Relaxed crystal structures

LiCrBO3 (P-1), relaxed in r2SCAN+U:
{"group": "P-1", "cell": {"a": 5.24, "b": 5.24, "c": 5.629, "alpha": 90.98, "beta": 114.83, "gamma": 119.36}, "sites": [["Li", "2i", 0.0378, 0.1102, 0.3028], ["Cr", "2i", 0.3393, 0.7263, 0.2526], ["B", "2i", 0.3184, 0.5789, 0.7438], ["O", "2i", 0.1478, 0.6473, 0.8413], ["O", "2i", 0.2547, 0.2915, 0.707], ["O", "2i", 0.4668, 0.1998, 0.3315]]}

KCr4O8 (I4/m), relaxed in r2SCAN+U:
{"group": "I4/m", "cell": {"a": 9.766, "c": 2.945}, "sites": [["K", "2a", 0, 0, 0], ["Cr", "8h", 0.1524, 0.3361, 0], ["O", "8h", 0.0396, 0.6626, 0], ["O", "8h", 0.2975, 0.6542, 0]]}

Mn3CrO6 (Ia-3), relaxed in PBE0:
{"group": "Ia-3", "cell": {"a": 9.362}, "sites": [["Cr", "8a", 0, 0, 0], ["Mn", "24d", 0.2853, 0, 0.25], ["O", "48e", 0.1262, 0.1482, 0.9178]]}

Mn3CrO6 (P1), relaxed in r2SCAN+U:
{"group": "P1", "cell": {"a": 5.375, "b": 5.563, "c": 5.388, "alpha": 53.4, "beta": 55.43, "gamma": 57.54}, "sites": [["Mn", "1a", 0.148, 0.148, 0.148], ["Mn", "1a", 0.3379, 0.3483, 0.3549], ["Mn", "1a", 0.6551, 0.6387, 0.638], ["Cr", "1a", 0.8382, 0.8397, 0.8503], ["O", "1a", 0.5734, 0.9087, 0.249], ["O", "1a", 0.2407, 0.5439, 0.9466], ["O", "1a", 0.9655, 0.2228, 0.5491], ["O", "1a", 0.4325, 0.075, 0.7549], ["O", "1a", 0.7201, 0.4559, 0.0509], ["O", "1a", 0.0308, 0.7661, 0.4439]]}

Mn2FeCrO6 (Ibca), relaxed in r2SCAN+U:
{"group": "Ibca", "cell": {"a": 9.275, "b": 9.479, "c": 9.466}, "sites": [["Fe", "8a", 0, 0, 0], ["Cr", "8c", 0.2952, 0, 0.25], ["Mn", "8d", 0.25, 0.2819, 0], ["Mn", "8e", 0, 0.25, 0.2819], ["O", "16f", 0.1415, 0.1393, 0.9025], ["O", "16f", 0.9248, 0.1304, 0.1426], ["O", "16f", 0.1494, 0.9124, 0.1278]]}

LiFe2CrO4 (C2), relaxed in r2SCAN+U:
{"group": "C2", "cell": {"a": 9.948, "b": 2.988, "c": 5.134, "beta": 99.94}, "sites": [["Li", "2a", 0, 0, 0], ["Fe", "4c", 0.2456, 0.5008, 0.2371], ["Cr", "2b", 0, 0.5085, 0.5], ["O", "4c", 0.114, 0.0163, 0.3804], ["O", "4c", 0.1228, 0.4855, 0.8537]]}

Fe3Cr2O6 (P-1), relaxed in r2SCAN+U:
{"group": "P-1", "cell": {"a": 5.176, "b": 5.18, "c": 5.21, "alpha": 60.47, "beta": 78.65, "gamma": 70.34}, "sites": [["Fe", "1a", 0, 0, 0], ["Fe", "2i", 0.0129, 0.3445, 0.312], ["Cr", "2i", 0.4987, 0.1691, 0.6607], ["O", "2i", 0.2557, 0.2091, 0.0128], ["O", "2i", 0.2607, 0.576, 0.3803], ["O", "2i", 0.2638, 0.9424, 0.6384]]}

LiFe2CrO4 (C2), relaxed in PBE0:
{"group": "C2", "cell": {"a": 9.902, "b": 2.96, "c": 5.147, "beta": 99.58}, "sites": [["Li", "2a", 0, 0, 0], ["Fe", "4c", 0.2461, 0.5017, 0.2368], ["Cr", "2b", 0, 0.5087, 0.5], ["O", "4c", 0.1137, 0.018, 0.3777], ["O", "4c", 0.1232, 0.4867, 0.8488]]}

Mn3CrO6 (C2/m), relaxed in r2SCAN+U:
{"group": "C2/m", "cell": {"a": 10.172, "b": 5.921, "c": 14.594, "beta": 91.29}, "sites": [["Mn", "2b", 0, 0.5, 0], ["Mn", "4e", 0.25, 0.25, 0], ["Mn", "2c", 0, 0, 0.5], ["Mn", "4i", 0.1655, 0, 0.3316], ["Cr", "8j", 0.9116, 0.2544, 0.3317], ["Mn", "4i", 0.0033, 0, 0.1188], ["Mn", "4i", 0.6661, 0, 0.4539], ["Mn", "4i", 0.6566, 0, 0.2099], ["O", "4i", -0.0008, 0, 0.2638], ["O", "4i", 0.6727, 0, 0.594], ["O", "4i", 0.6687, 0, 0.0707], ["O", "4i", 0.1826, 0, 0.0647], ["O", "8j", 0.9116, 0.273, 0.0663], ["O", "4i", 0.8534, 0, 0.4158], ["O", "8j", 0.0732, 0.2138, 0.4159], ["O", "4i", 0.4873, 0, 0.2698], ["O", "8j", 0.7418, 0.7321, 0.2704]]}
